Relaxed structures from a DFT study of TiCl4 adsorbed on Al-terminated γ-TiAl(110)

They can include metastable forms and reference structures, such as a clean host or a free molecule. Learned potentials proposed many of the starting structures, and made any amorphous part.

A slab (Al48Cl4Ti37), relaxed in rev-vdW-DF2 with the first 48 atoms held:
89
Lattice="12.1905 0 0 -4.0635 11.2331 0 0 0 27.5" pbc="T T F"
Al 0 1.404 6
Al 4.064 1.404 6
Al 8.127 1.404 6
Al 0 4.212 6
Al 4.064 4.212 6
Al 8.127 4.212 6
Al 0 7.021 6
Al 4.064 7.021 6
Al 8.127 7.021 6
Al 0 9.829 6
Al 4.064 9.829 6
Al 8.127 9.829 6
Ti 2.032 0 7.404
Ti 6.095 0 7.404
Ti 10.159 0 7.404
Ti 2.032 2.808 7.404
Ti 6.095 2.808 7.404
Ti 10.159 2.808 7.404
Ti -2.032 5.617 7.404
Ti 2.032 5.617 7.404
Ti 6.095 5.617 7.404
Ti -2.032 8.425 7.404
Ti 2.032 8.425 7.404
Ti 6.095 8.425 7.404
Al 0 1.404 8.808
Al 4.064 1.404 8.808
Al 8.127 1.404 8.808
Al 0 4.212 8.808
Al 4.064 4.212 8.808
Al 8.127 4.212 8.808
Al 0 7.021 8.808
Al 4.064 7.021 8.808
Al 8.127 7.021 8.808
Al 0 9.829 8.808
Al 4.064 9.829 8.808
Al 8.127 9.829 8.808
Ti 2.032 0 10.212
Ti 6.095 0 10.212
Ti 10.159 0 10.212
Ti 2.032 2.808 10.212
Ti 6.095 2.808 10.212
Ti 10.159 2.808 10.212
Ti -2.032 5.617 10.212
Ti 2.032 5.617 10.212
Ti 6.095 5.617 10.212
Ti -2.032 8.425 10.212
Ti 2.032 8.425 10.212
Ti 6.095 8.425 10.212
Al 0.003 1.405 11.622
Al 4.061 1.408 11.621
Al 8.126 1.408 11.632
Al 0.009 4.227 11.644
Al 4.055 4.227 11.645
Al 8.127 4.203 11.63
Al 0.009 7.006 11.645
Al 4.055 7.006 11.645
Al 8.127 7.03 11.63
Al 0.003 9.826 11.621
Al 4.06 9.828 11.622
Al 8.128 9.825 11.633
Ti 2.032 0.005 13.027
Ti 10.158 -0.001 13.029
Ti 2.029 2.832 13.049
Ti 6.144 5.617 13.043
Ti 10.112 5.616 13.042
Ti 2.033 8.401 13.048
Ti 2.032 11.229 13.026
Ti 6.074 2.817 13.052
Ti 10.182 2.815 13.053
Ti -2.008 8.416 13.052
Ti 6.071 8.417 13.053
Ti 2.03 5.616 13.227
Al -0.002 1.379 14.333
Al 4.066 1.388 14.33
Al 8.126 1.414 14.348
Al -0.001 9.846 14.329
Al 8.129 9.819 14.347
Al 4.064 9.852 14.333
Al 8.127 4.201 14.386
Al 8.128 7.033 14.386
Al -0.072 4.197 14.49
Al 4.136 4.197 14.488
Al -0.072 7.037 14.49
Al 4.135 7.035 14.49
Ti 2.031 5.614 15.996
Cl 0.379 3.999 16.779
Cl 3.683 3.998 16.779
Cl 0.38 7.23 16.779
Cl 3.684 7.231 16.779

A slab (Al48Cl4Ti37, net moment 0.5 μB), relaxed in rev-vdW-DF2 with the first 48 atoms held:
89
Lattice="12.1905 0 0 -4.0635 11.2331 0 0 0 27.5" pbc="T T F"
Al 0 1.404 6
Al 4.064 1.404 6
Al 8.127 1.404 6
Al 0 4.212 6
Al 4.064 4.212 6
Al 8.127 4.212 6
Al 0 7.021 6
Al 4.064 7.021 6
Al 8.127 7.021 6
Al 0 9.829 6
Al 4.064 9.829 6
Al 8.127 9.829 6
Ti 2.032 0 7.404
Ti 6.095 0 7.404
Ti 10.159 0 7.404
Ti 2.032 2.808 7.404
Ti 6.095 2.808 7.404
Ti 10.159 2.808 7.404
Ti -2.032 5.617 7.404
Ti 2.032 5.617 7.404
Ti 6.095 5.617 7.404
Ti -2.032 8.425 7.404
Ti 2.032 8.425 7.404
Ti 6.095 8.425 7.404
Al 0 1.404 8.808
Al 4.064 1.404 8.808
Al 8.127 1.404 8.808
Al 0 4.212 8.808
Al 4.064 4.212 8.808
Al 8.127 4.212 8.808
Al 0 7.021 8.808
Al 4.064 7.021 8.808
Al 8.127 7.021 8.808
Al 0 9.829 8.808
Al 4.064 9.829 8.808
Al 8.127 9.829 8.808
Ti 2.032 0 10.212
Ti 6.095 0 10.212
Ti 10.159 0 10.212
Ti 2.032 2.808 10.212
Ti 6.095 2.808 10.212
Ti 10.159 2.808 10.212
Ti -2.032 5.617 10.212
Ti 2.032 5.617 10.212
Ti 6.095 5.617 10.212
Ti -2.032 8.425 10.212
Ti 2.032 8.425 10.212
Ti 6.095 8.425 10.212
Al 4.063 1.402 11.629
Al 8.121 1.405 11.637
Al 4.065 4.215 11.629
Al 8.121 4.212 11.637
Al -0.001 7.009 11.639
Al 4.066 7.029 11.626
Al 8.126 7.02 11.637
Al -0.003 9.819 11.626
Al 4.064 9.835 11.636
Al 8.13 9.838 11.64
Al 0.006 1.411 11.65
Al 0.005 4.206 11.651
Ti 6.059 2.808 13.04
Ti 6.083 5.621 13.04
Ti -2.039 8.416 13.046
Ti 2.031 8.418 13.036
Ti 6.104 8.441 13.043
Ti 2.013 11.23 13.039
Ti 2.059 0.004 13.056
Ti 10.154 0.017 13.064
Ti 2.085 2.808 13.075
Ti 10.135 2.808 13.077
Ti 2.061 5.609 13.055
Ti 10.146 5.602 13.064
Al 4.072 7.048 14.346
Al 0.002 9.799 14.347
Al 0.024 1.413 14.38
Al 8.084 1.405 14.384
Al 0.022 4.205 14.379
Al 8.084 4.209 14.384
Al 0.006 7.004 14.365
Al 8.114 7.02 14.372
Al 4.052 9.837 14.366
Al 8.137 9.841 14.371
Al 4.083 1.388 14.473
Al 4.087 4.228 14.473
Cl 4.164 1.051 17.001
Cl 4.178 4.565 17.002
Cl 7.388 2.792 17.535
Ti 5.217 2.804 18.046
Cl 4.746 2.806 20.195
